Relaxed structures: P21/m Bi2In4S9(001) on Fd-3m Si(110)

1 cell of Bi2In4S9(001) on 2 of Si(110), with [010] along [1-10]; the film is strained by −2.1% and −2.4% in the plane and +2.1% along its normal. The learned potential PET-MAD placed the film on the substrate, for up to three pairs of terminations. DFT then relaxed up to 6 Å on each side of the interface, with the rest of the substrate held and the rest of the film rigid, and the same atoms of each slab alone.

The interface (8 Bi, 4 H, 16 In, 36 S and 48 Si atoms), relaxed in r2SCAN+rVV10:
112
Lattice="3.8403 0 0 0 10.862 0 0 0 69.12" pbc="T T F"
H 0.008 2.223 6.631
H 1.932 4.58 6.631
H 0.008 7.654 6.631
H 1.932 10.011 6.631
Si 1.927 0.02 7.847
Si 0.008 1.355 7.848
Si 1.927 5.451 7.847
Si 0.008 6.786 7.848
Si 0.006 2.723 9.747
Si 1.927 4.077 9.746
Si 0.006 8.154 9.747
Si 1.927 9.508 9.746
Si 1.922 0.004 11.661
Si 0.004 1.359 11.66
Si 1.922 5.435 11.661
Si 0.004 6.79 11.66
Si 0 2.716 13.574
Si 1.92 4.073 13.574
Si 0 8.146 13.574
Si 1.92 9.504 13.574
Si 1.92 0 15.494
Si 0 1.358 15.494
Si 1.92 5.431 15.494
Si 0 6.789 15.494
Si 0 2.716 17.415
Si 1.92 4.073 17.415
Si 0 8.146 17.415
Si 1.92 9.504 17.415
Si 1.92 0 19.335
Si 0 1.358 19.335
Si 1.92 5.431 19.335
Si 0 6.789 19.335
Si 0 2.716 21.255
Si 1.92 4.073 21.255
Si 0 8.146 21.255
Si 1.92 9.504 21.255
Si 1.92 0 23.175
Si 0 1.358 23.175
Si 1.92 5.431 23.175
Si 0 6.789 23.175
Si 0 2.728 25.081
Si 1.92 4.068 25.095
Si 0 8.145 25.1
Si 1.92 9.515 25.104
Si 1.92 0.078 26.986
Si 0 1.418 27.022
Si 0 6.706 26.965
Si 1.92 5.37 27.051
Si 3.837 8.141 28.78
Si 1.917 9.455 28.767
Si 0.001 2.793 28.94
Si 1.922 4.125 29.062
S 3.836 1.458 30.661
S 3.838 7.422 30.784
In 1.903 10.298 31.185
Bi 1.917 5.533 31.541
S 3.822 10.244 32.926
S 3.836 4.409 33.118
In 3.826 1.954 33.264
S 1.9 7.284 34.174
S 1.906 1.933 34.829
In 3.82 8.523 34.986
Bi 1.9 4.738 36.684
S 3.821 9.928 37.037
In 1.902 0.734 37.088
S 3.818 6.56 37.065
S 3.823 2.665 37.497
S 1.901 4.758 39.305
S 1.902 0.853 39.73
In 3.821 6.682 39.707
S 1.902 8.353 39.759
Bi 3.824 2.675 40.113
In 1.904 9.564 41.875
S 3.826 5.579 41.985
S 3.825 10.855 42.7
S 1.903 2.986 43.576
In 1.906 5.58 43.633
S 1.904 8.113 44.011
In 3.824 9.529 45.07
Bi 3.824 2.72 45.416
S 3.824 5.339 45.561
S 1.905 0.199 45.942
S 3.822 8.403 47.387
S 1.904 3.266 47.767
Bi 1.905 5.89 47.92
In 1.903 9.937 48.256
S 3.824 0.485 49.325
In 3.825 3.016 49.697
S 3.826 5.611 49.755
S 1.902 8.608 50.624
S 1.905 3.027 51.347
In 3.822 9.888 51.462
Bi 1.9 5.925 53.217
S 3.821 0.253 53.57
In 1.902 1.921 53.621
S 3.818 7.747 53.598
S 3.823 3.852 54.03
S 1.901 5.945 55.838
In 3.821 7.869 56.241
S 1.902 2.04 56.263
S 1.902 9.54 56.292
Bi 3.824 3.861 56.646
In 1.899 10.01 58.734
S 3.823 7.66 58.8
S 3.821 0.76 59.14
S 1.902 4.35 59.297
In 1.904 6.761 60.404
Bi 3.822 3.56 60.982
S 1.899 9.255 61.299
In 3.819 0.15 61.619
S 3.824 5.961 61.991
S 1.901 1.633 62.504

The strained slab of P21/m Bi2In4S9(001) alone (8 Bi, 16 In and 36 S atoms), relaxed in r2SCAN+rVV10:
60
Lattice="3.8403 0 0 0 10.862 0 0 0 44.8" pbc="T T F"
S 3.796 7.003 6.561
S 1.905 2.677 7.07
In 1.881 8.484 7.442
S 3.806 10.245 7.757
Bi 1.902 5.077 8.089
In 3.824 1.871 8.651
S 3.815 4.279 9.768
S 1.882 7.875 9.92
S 1.899 0.978 10.264
In 3.8 9.495 10.322
Bi 1.894 4.763 12.419
In 1.896 0.759 12.823
S 3.812 6.585 12.8
S 3.815 9.953 12.772
S 3.817 2.69 13.232
S 1.895 4.783 15.04
In 3.815 6.707 15.443
S 1.896 0.878 15.465
S 1.896 8.378 15.494
Bi 3.817 2.7 15.848
In 1.898 9.589 17.61
S 3.82 5.604 17.721
S 3.819 0.018 18.436
S 1.897 3.01 19.311
In 1.9 5.605 19.369
S 1.898 8.138 19.746
In 3.818 9.554 20.806
Bi 3.817 2.745 21.151
S 3.817 5.364 21.297
S 1.898 0.224 21.677
S 3.816 8.428 23.122
S 1.898 3.291 23.502
Bi 1.899 5.915 23.655
In 1.897 9.962 23.991
S 3.818 0.51 25.06
In 3.819 3.041 25.432
S 3.819 5.636 25.49
S 1.895 8.633 26.359
S 1.899 3.053 27.083
In 3.816 9.913 27.198
Bi 1.894 5.95 28.953
S 3.815 0.278 29.305
S 3.812 7.772 29.333
In 1.896 1.946 29.357
S 3.817 3.877 29.766
S 1.895 5.97 31.574
S 1.896 2.065 31.998
In 3.815 7.894 31.976
S 1.896 9.565 32.027
Bi 3.817 3.886 32.381
S 3.817 7.685 34.535
In 1.893 10.035 34.47
S 3.815 0.785 34.876
S 1.896 4.375 35.033
In 1.898 6.786 36.14
Bi 3.816 3.585 36.718
S 1.893 9.28 37.034
In 3.813 0.175 37.355
S 3.818 5.986 37.727
S 1.895 1.658 38.239

The interface (8 Bi, 4 H, 16 In, 36 S and 48 Si atoms), relaxed in r2SCAN+rVV10:
112
Lattice="3.8403 0 0 0 10.862 0 0 0 71.68" pbc="T T F"
H 0.008 2.223 7.346
H 1.932 4.58 7.346
H 0.008 7.654 7.346
H 1.932 10.011 7.346
Si 1.927 0.02 8.561
Si 0.008 1.355 8.562
Si 1.927 5.451 8.561
Si 0.008 6.786 8.562
Si 0.006 2.723 10.462
Si 1.927 4.077 10.46
Si 0.006 8.154 10.462
Si 1.927 9.508 10.46
Si 1.922 0.004 12.376
Si 0.004 1.359 12.374
Si 1.922 5.435 12.376
Si 0.004 6.79 12.374
Si 0 2.716 14.289
Si 1.92 4.073 14.289
Si 0 8.146 14.289
Si 1.92 9.504 14.289
Si 1.92 0 16.209
Si 0 1.358 16.209
Si 1.92 5.431 16.209
Si 0 6.789 16.209
Si 0 2.716 18.129
Si 1.92 4.073 18.129
Si 0 8.146 18.129
Si 1.92 9.504 18.129
Si 1.92 0 20.049
Si 0 1.358 20.049
Si 1.92 5.431 20.049
Si 0 6.789 20.049
Si 0 2.716 21.969
Si 1.92 4.073 21.969
Si 0 8.146 21.969
Si 1.92 9.504 21.969
Si 1.92 0 23.89
Si 0 1.358 23.89
Si 1.92 5.431 23.89
Si 0 6.789 23.89
Si 0 2.727 25.781
Si 1.921 4.095 25.824
Si 0 8.137 25.826
Si 1.92 9.485 25.824
Si 0 1.314 27.645
Si 1.92 5.451 27.758
Si 0 6.809 27.774
Si 1.921 10.833 27.759
Si 3.84 2.74 29.449
Si 1.92 4.047 29.612
Si 1.923 9.503 29.744
Si 0.003 8.127 29.755
In 0.003 1.293 31.536
S 0.007 7.157 31.672
S 1.922 10.475 31.755
Bi 1.927 5.157 32.197
S 0.012 3.264 33.119
S 1.956 5.622 35.093
S 1.947 1.525 35.751
Bi 0.026 3.246 35.92
S 1.964 8.89 35.877
In 0.041 7.149 35.979
In 1.963 9.987 38.048
S 0.044 6.003 38.159
S 0.043 0.417 38.874
S 1.962 3.409 39.749
In 1.964 6.003 39.807
S 1.962 8.537 40.184
In 0.042 9.952 41.244
Bi 0.042 3.143 41.589
S 0.042 5.763 41.735
S 1.963 0.622 42.115
S 0.04 8.827 43.56
S 1.962 3.69 43.94
Bi 1.964 6.313 44.093
In 1.962 10.36 44.429
S 0.042 0.909 45.498
In 0.043 3.439 45.87
S 0.044 6.034 45.928
S 1.96 9.031 46.797
S 1.963 3.451 47.521
In 0.04 10.312 47.636
Bi 1.959 6.348 49.391
S 0.039 0.676 49.743
In 1.96 2.344 49.795
S 0.036 8.17 49.771
S 0.041 4.276 50.204
S 1.959 6.368 52.012
S 1.96 2.464 52.437
In 0.039 8.293 52.414
S 1.96 9.963 52.465
Bi 0.042 4.285 52.819
In 1.963 0.312 54.581
S 0.044 7.189 54.692
S 0.043 1.604 55.407
S 1.962 4.596 56.283
In 1.964 7.19 56.34
S 1.962 9.723 56.718
In 0.042 0.277 57.777
Bi 0.042 4.33 58.122
S 0.042 6.95 58.268
S 1.963 1.809 58.648
S 0.133 10.014 60.223
S 1.928 4.902 60.426
Bi 1.882 7.448 60.613
In 2.074 0.702 60.972
S 0.059 2.387 61.499
S 3.771 7.159 62.501
In 3.263 4.671 62.632
S 2.451 0.153 63.876
In 0.572 1.695 63.86
S 1.309 4.074 64.299

The strained slab of P21/m Bi2In4S9(001) alone (8 Bi, 16 In and 36 S atoms), relaxed in r2SCAN+rVV10:
60
Lattice="3.8403 0 0 0 10.862 0 0 0 44.8" pbc="T T F"
S 0.664 10.365 6.509
Bi 1.999 5.14 6.954
S 0.007 6.981 7.22
In 2.573 0.612 7.432
S 3.787 2.952 7.521
S 1.933 5.09 9.493
In 0.064 7.064 9.83
S 1.985 1.127 9.894
S 1.991 8.719 9.885
Bi 0.045 2.978 10.141
In 1.978 9.951 11.998
S 0.059 5.966 12.109
S 0.058 0.38 12.824
S 1.977 3.372 13.7
In 1.979 5.966 13.757
S 1.978 8.5 14.135
In 0.057 9.915 15.194
Bi 0.057 3.107 15.539
S 0.057 5.726 15.685
S 1.978 0.586 16.066
S 0.056 8.79 17.511
S 1.977 3.653 17.891
Bi 1.979 6.277 18.044
In 1.977 10.324 18.38
S 0.057 0.872 19.448
In 0.059 3.403 19.821
S 0.059 5.998 19.879
S 1.975 8.995 20.748
S 1.978 3.414 21.471
In 0.055 10.275 21.586
Bi 1.974 6.312 23.341
S 0.054 0.639 23.694
In 1.975 2.308 23.745
S 0.051 8.133 23.722
S 0.056 4.239 24.154
S 1.975 6.332 25.962
S 1.975 2.427 26.387
In 0.054 8.256 26.364
S 1.976 9.927 26.416
Bi 0.057 4.248 26.77
In 1.978 0.276 28.532
S 0.059 7.153 28.642
S 0.058 1.567 29.357
S 1.977 4.559 30.233
In 1.979 7.153 30.291
S 1.978 9.687 30.668
In 0.057 0.24 31.727
Bi 0.057 4.294 32.073
S 0.057 6.913 32.218
S 1.978 1.773 32.599
S 0.148 9.978 34.173
S 1.943 4.865 34.376
Bi 1.897 7.412 34.563
In 2.089 0.665 34.922
S 0.074 2.35 35.449
S 3.786 7.122 36.451
In 3.278 4.634 36.583
S 2.466 0.116 37.826
In 0.588 1.659 37.81
S 1.324 4.037 38.25

The interface (8 Bi, 4 H, 16 In, 36 S and 48 Si atoms), relaxed in r2SCAN+rVV10:
112
Lattice="3.8403 0 0 0 10.862 0 0 0 76.8" pbc="T T F"
H 0.008 2.223 7.653
H 1.932 4.58 7.653
H 0.008 7.654 7.653
H 1.932 10.011 7.653
Si 1.927 0.02 8.868
Si 0.008 1.355 8.869
Si 1.927 5.451 8.868
Si 0.008 6.786 8.869
Si 0.006 2.723 10.769
Si 1.927 4.077 10.767
Si 0.006 8.154 10.769
Si 1.927 9.508 10.767
Si 1.922 0.004 12.683
Si 0.004 1.359 12.681
Si 1.922 5.435 12.683
Si 0.004 6.79 12.681
Si 0 2.716 14.596
Si 1.92 4.073 14.596
Si 0 8.146 14.596
Si 1.92 9.504 14.596
Si 1.92 0 16.516
Si 0 1.358 16.516
Si 1.92 5.431 16.516
Si 0 6.789 16.516
Si 0 2.716 18.436
Si 1.92 4.073 18.436
Si 0 8.146 18.436
Si 1.92 9.504 18.436
Si 1.92 0 20.356
Si 0 1.358 20.356
Si 1.92 5.431 20.356
Si 0 6.789 20.356
Si 0 2.716 22.276
Si 1.92 4.073 22.276
Si 0 8.146 22.276
Si 1.92 9.504 22.276
Si 1.92 0 24.197
Si 0 1.358 24.197
Si 1.92 5.431 24.197
Si 0 6.789 24.197
Si 3.839 2.681 26.149
Si 1.918 4.035 26.087
Si 3.839 8.183 26.098
Si 1.918 9.543 26.157
Si 1.917 5.436 27.961
Si 3.837 6.766 27.966
Si 3.837 1.383 28.137
Si 1.917 10.855 28.143
Si 1.917 4.179 29.895
Si 3.837 8.035 29.897
Si 3.837 2.852 30.019
Si 1.917 9.353 29.988
S 3.836 1.818 31.886
Bi 1.916 10.688 32.377
S 3.836 8.916 33.442
S 1.915 0.811 35.582
In 3.835 10.002 35.609
S 3.836 8.596 37.601
In 1.916 1.837 37.79
S 3.836 3.199 38.448
S 1.916 6.096 39.334
In 1.916 8.645 39.314
S 1.916 0.316 39.787
In 3.836 1.813 40.81
Bi 3.836 5.867 41.156
S 3.836 8.486 41.301
S 1.917 3.346 41.682
S 3.834 0.688 43.127
S 1.916 6.413 43.507
Bi 1.917 9.037 43.66
In 1.915 2.222 43.996
S 3.836 3.632 45.065
In 3.838 6.163 45.437
S 3.838 8.758 45.495
S 1.914 0.892 46.364
S 1.917 6.174 47.087
In 3.834 2.173 47.203
Bi 1.912 9.072 48.957
S 3.83 0.031 49.338
S 3.833 3.399 49.31
In 1.914 5.068 49.361
S 3.835 6.999 49.77
S 1.913 9.091 51.578
In 3.833 0.154 51.981
S 1.914 1.825 52.032
S 1.914 5.187 52.003
Bi 3.836 7.008 52.386
In 1.916 3.035 54.148
S 3.838 9.913 54.258
S 3.837 4.327 54.973
S 1.916 7.319 55.849
In 1.918 9.913 55.907
S 1.916 1.585 56.284
In 3.836 3 57.344
Bi 3.836 7.053 57.689
S 3.836 9.673 57.834
S 1.917 4.532 58.215
S 3.834 1.875 59.66
S 1.916 7.6 60.04
Bi 1.917 10.224 60.193
In 1.915 3.409 60.529
S 3.836 4.819 61.598
In 3.839 7.38 62.01
S 3.835 9.946 62.002
S 1.917 1.982 62.916
In 3.836 3.323 63.62
S 1.918 7.382 63.679
S 3.828 4.378 65.799
In 1.908 6.117 65.812
S 3.834 7.723 66.799
S 1.914 5.232 68.807
Bi 3.833 6.903 69.162

The strained slab of P21/m Bi2In4S9(001) alone (8 Bi, 16 In and 36 S atoms), relaxed in r2SCAN+rVV10:
60
Lattice="3.8403 0 0 0 10.862 0 0 0 50.4" pbc="T T F"
Bi 1.908 9.135 6.705
S 3.829 10.821 6.987
S 1.909 8.332 9.066
S 1.913 0.792 10.075
In 3.832 9.919 10.091
S 3.835 8.638 12.19
In 1.916 1.803 12.289
S 3.837 3.169 12.95
S 1.917 6.089 13.872
In 1.916 8.645 13.872
S 1.917 0.323 14.319
In 3.838 1.807 15.345
Bi 3.837 5.86 15.69
S 3.838 8.479 15.836
S 1.918 3.339 16.216
S 3.836 0.682 17.662
S 1.918 6.406 18.042
Bi 1.919 9.03 18.195
In 1.917 2.215 18.531
S 3.838 3.625 19.599
In 3.839 6.156 19.972
S 3.84 8.751 20.03
S 1.916 0.886 20.899
S 1.919 6.168 21.622
In 3.836 2.166 21.737
Bi 1.914 9.065 23.492
S 3.835 3.393 23.845
S 3.832 0.025 23.873
In 1.916 5.061 23.896
S 3.837 6.992 24.305
S 1.915 9.085 26.113
In 3.835 0.147 26.515
S 1.916 5.18 26.538
S 1.916 1.818 26.567
Bi 3.837 7.001 26.921
In 1.918 3.029 28.683
S 3.84 9.906 28.793
S 3.839 4.32 29.508
S 1.917 7.312 30.384
In 1.92 9.907 30.442
S 1.918 1.578 30.819
In 3.838 2.994 31.878
Bi 3.837 7.047 32.224
S 3.838 9.666 32.369
S 1.918 4.526 32.75
S 3.836 1.868 34.195
S 1.918 7.593 34.575
Bi 1.919 10.217 34.728
In 1.917 3.402 35.064
S 3.838 4.812 36.133
In 0 7.374 36.544
S 3.837 9.94 36.537
S 1.919 1.975 37.451
In 3.838 3.316 38.155
S 1.919 7.375 38.214
S 3.829 4.371 40.334
In 1.91 6.11 40.347
S 3.836 7.716 41.333
S 1.916 5.225 43.342
Bi 3.835 6.897 43.697
